Relaxed surfaces of GaHf4N3 (P63/mmc)

Miller indices refer to the conventional cell with roughly a = 3.2 Å, c = 24.4 Å. A slab's termination, or an adsorbate's site, needn't be the most stable one. Unless it was free, the lattice is the bulk crystal's, which may come from another functional.

A (10-10) slab (8 Ga, 32 Hf and 24 N atoms), relaxed in r2SCAN:
64
Lattice="3.1978 0 0 0 24.3565 0 0 0 30.6929" pbc="T T F"
Ga 0 18.267 7.845
Hf 1.599 16.031 8.634
Hf 1.599 20.504 8.634
N 0 14.69 9.341
N 0 21.844 9.341
Ga 1.599 18.267 10.345
Hf 1.599 13.594 10.417
Hf 1.599 22.941 10.417
N 0 12.196 11.232
N 0 24.339 11.232
Hf 0 16.099 11.256
Hf 0 20.436 11.256
Hf 1.599 1.206 12.214
Hf 1.599 10.972 12.214
N 1.599 14.809 12.185
N 1.599 21.726 12.185
N 0 2.567 12.927
N 0 9.612 12.927
Ga 0 18.267 13.04
Hf 0 13.598 13.149
Hf 0 22.937 13.149
N 1.599 0.008 13.932
Hf 1.599 3.823 13.869
Hf 1.599 8.355 13.869
N 1.599 12.17 13.932
Hf 1.599 16.118 14.026
Hf 1.599 20.417 14.026
Ga 0 6.089 14.57
Hf 0 1.343 14.905
Hf 0 10.835 14.905
N 0 14.872 14.993
N 0 21.663 14.993
N 1.599 2.694 15.699
N 1.599 9.485 15.699
Hf 1.599 13.521 15.788
Hf 1.599 23.013 15.788
Ga 1.599 18.267 16.123
Hf 0 3.94 16.667
Hf 0 8.238 16.667
N 0 12.186 16.761
Hf 0 16.001 16.824
Hf 0 20.534 16.824
N 0 24.349 16.761
Hf 1.599 1.42 17.544
Hf 1.599 10.759 17.544
Ga 1.599 6.089 17.653
N 1.599 14.745 17.765
N 1.599 21.79 17.765
N 0 2.631 18.508
N 0 9.548 18.508
Hf 0 13.384 18.479
Hf 0 23.151 18.479
Hf 1.599 3.921 19.437
Hf 1.599 8.257 19.437
N 1.599 0.017 19.461
N 1.599 12.161 19.461
Hf 0 1.416 20.276
Ga 0 6.089 20.348
Hf 0 10.763 20.276
N 1.599 2.512 21.352
N 1.599 9.666 21.352
Hf 0 3.852 22.059
Hf 0 8.326 22.059
Ga 1.599 6.089 22.848

A (10-11) slab (8 Ga, 32 Hf and 24 N atoms), relaxed in r2SCAN with the first 41 atoms held:
64
Lattice="3.1978 0 0 1.5989 24.5134 0 0 0 30.8023" pbc="T T F"
N 3.198 23.575 11.857
N 3.198 8.69 12.022
Hf 3.198 12.61 12.468
N 1.599 20.894 12.481
Hf 1.599 7.299 12.793
Hf 3.198 0.301 12.927
Ga 3.198 17.316 13.003
N 1.599 11.162 13.233
Ga 3.198 5.007 13.462
Hf 3.198 22.022 13.538
Hf 1.599 15.024 13.672
N 1.599 1.429 13.984
Hf 3.198 9.713 13.997
Hf 1.599 19.4 14.169
N 3.198 13.634 14.443
N 1.599 23.262 14.608
N 1.599 8.377 14.774
Hf 3.198 2.611 15.047
Hf 1.599 12.297 15.22
N 3.198 20.581 15.233
Hf 3.198 6.987 15.545
Hf 3.198 24.502 15.678
Ga 1.599 17.003 15.755
N 3.198 10.849 15.984
Ga 1.599 4.694 16.213
Hf 1.599 21.709 16.29
Hf 3.198 14.711 16.423
N 3.198 1.116 16.736
Hf 1.599 9.4 16.748
Hf 3.198 19.087 16.921
N 1.599 13.321 17.194
N 3.198 22.949 17.36
N 3.198 8.064 17.526
Hf 1.599 2.298 17.799
Hf 3.198 11.984 17.971
N 1.599 20.269 17.984
Hf 1.599 6.674 18.297
Hf 1.599 24.189 18.43
N 1.599 10.536 18.736
Ga 3.198 4.382 18.965
Hf 3.198 21.396 19.041
Ga 3.198 17.885 7.838
Hf 1.599 15.554 8.326
Hf 1.599 20.049 8.834
N 3.198 14.137 8.873
N 3.198 21.303 9.685
Hf 1.599 12.903 9.802
Ga 1.599 17.612 10.3
N 3.198 11.411 10.476
Hf 3.198 15.331 10.936
Hf 1.599 22.303 10.867
Hf 1.599 10.1 11.373
Hf 3.198 19.694 11.435
N 1.599 13.933 11.688
Hf 3.198 9.081 19.419
N 1.599 0.782 19.485
N 1.599 22.54 20.119
N 1.599 7.85 20.352
Hf 3.198 1.996 20.567
Hf 3.198 6.45 20.92
Hf 3.198 23.854 21.085
Ga 1.599 4.197 21.605
N 3.198 0.339 22.272
Hf 1.599 1.551 23.08

A (10-12) slab (8 Ga, 32 Hf and 24 N atoms), relaxed in r2SCAN with the first 38 atoms held:
64
Lattice="3.1978 0 0 0 24.9783 0 0 0 30.2259" pbc="T T F"
Hf 0 14.437 11.924
N 0 7.709 12.288
Hf 0 24.251 12.262
N 1.599 12.971 12.537
Hf 1.599 21.408 12.563
Hf 1.599 6.242 12.901
Hf 0 18.732 12.901
Hf 0 11.557 13.163
Ga 0 3.891 13.313
N 1.599 0.277 13.438
N 1.599 10.033 13.763
N 0 22.522 13.763
N 1.599 19.789 14.088
Ga 0 16.175 14.213
Hf 0 8.509 14.363
Hf 0 1.334 14.625
Hf 1.599 13.823 14.625
N 1.599 7.095 14.988
Hf 1.599 23.637 14.963
N 0 12.356 15.238
Hf 0 20.793 15.263
Hf 0 5.628 15.601
Hf 1.599 18.118 15.601
Hf 1.599 10.943 15.863
Ga 1.599 3.277 16.013
N 0 24.641 16.138
N 0 9.419 16.463
N 1.599 21.908 16.463
N 0 19.175 16.788
Ga 1.599 15.561 16.913
Hf 1.599 7.895 17.063
Hf 1.599 0.72 17.325
Hf 0 13.209 17.325
N 0 6.481 17.688
Hf 0 23.022 17.663
N 1.599 11.742 17.938
Hf 1.599 20.179 17.963
Hf 1.599 5.014 18.302
Hf 0 20.061 7.736
N 1.599 21.178 8.663
Ga 0 17.257 8.914
Hf 1.599 14.93 9.34
N 0 13.472 9.753
Hf 0 22.042 9.96
Hf 1.599 19.345 10.18
Hf 1.599 12.148 10.548
N 0 10.587 11.055
N 1.599 23.244 11.059
N 0 20.433 11.39
Ga 1.599 16.806 11.476
Hf 1.599 9.187 11.803
Hf 0 10.264 18.423
Ga 0 2.645 18.75
N 1.599 23.997 18.836
N 1.599 8.864 19.171
N 0 21.186 19.167
Hf 0 7.304 19.678
Hf 0 0.107 20.046
Hf 1.599 22.388 20.265
N 1.599 5.98 20.473
Hf 0 4.522 20.886
Ga 1.599 2.195 21.312
N 0 23.252 21.563
Hf 1.599 24.369 22.49

A (10-13) slab (8 Ga, 32 Hf and 24 N atoms), relaxed in r2SCAN with the first 23 atoms held:
64
Lattice="3.1978 0 0 1.5989 25.7345 0 0 0 25.9211" pbc="T T F"
Hf 3.198 10.422 11.213
Hf 3.198 0.103 11.594
N 1.599 8.844 11.65
Hf 3.198 23.141 11.65
Hf 3.198 17.585 11.706
Hf 1.599 20.282 11.65
Hf 3.198 7.266 12.087
N 1.599 5.794 12.56
Ga 3.198 14.905 12.742
Hf 1.599 12.523 12.905
N 1.599 24.016 12.924
Hf 3.198 4.271 13.016
N 1.599 18.512 12.997
N 3.198 21.264 12.961
Ga 1.599 1.889 13.179
N 3.198 11 13.361
Hf 1.599 9.528 13.834
Hf 3.198 24.943 14.215
N 3.198 7.95 14.271
Hf 1.599 16.691 14.327
Hf 3.198 19.388 14.271
Hf 1.599 22.247 14.271
Hf 1.599 6.372 14.708
Hf 1.599 14.109 7.778
Ga 3.198 16.404 7.919
N 3.198 12.627 8.02
N 1.599 20.219 8.012
N 3.198 23.115 7.979
Hf 1.599 11.244 8.672
Hf 3.198 21.247 8.77
Hf 1.599 23.977 8.869
N 3.198 9.664 9.021
Hf 1.599 18.521 9.019
Hf 1.599 1.026 9.134
Hf 1.599 8.198 9.6
N 3.198 6.679 9.846
Ga 1.599 15.775 10.222
Hf 3.198 13.417 10.283
N 3.198 24.95 10.318
Hf 1.599 5.228 10.429
N 3.198 19.393 10.377
N 1.599 22.166 10.362
Ga 3.198 2.849 10.548
N 1.599 11.877 10.725
N 3.198 4.915 15.201
Ga 1.599 13.973 15.389
Hf 3.198 11.563 15.495
N 1.599 20.357 15.534
Hf 1.599 3.373 15.643
N 3.198 17.608 15.587
N 3.198 23.102 15.577
Ga 3.198 1.003 15.721
N 1.599 10.11 16.078
Hf 3.198 8.594 16.321
Hf 1.599 18.462 16.849
N 1.599 7.125 16.901
Hf 3.198 15.825 16.876
Hf 1.599 23.977 16.939
Hf 3.198 21.318 17.023
Hf 3.198 5.539 17.256
N 1.599 4.155 17.905
N 1.599 22.221 17.912
Ga 1.599 0.362 18.038
Hf 3.198 2.669 18.147
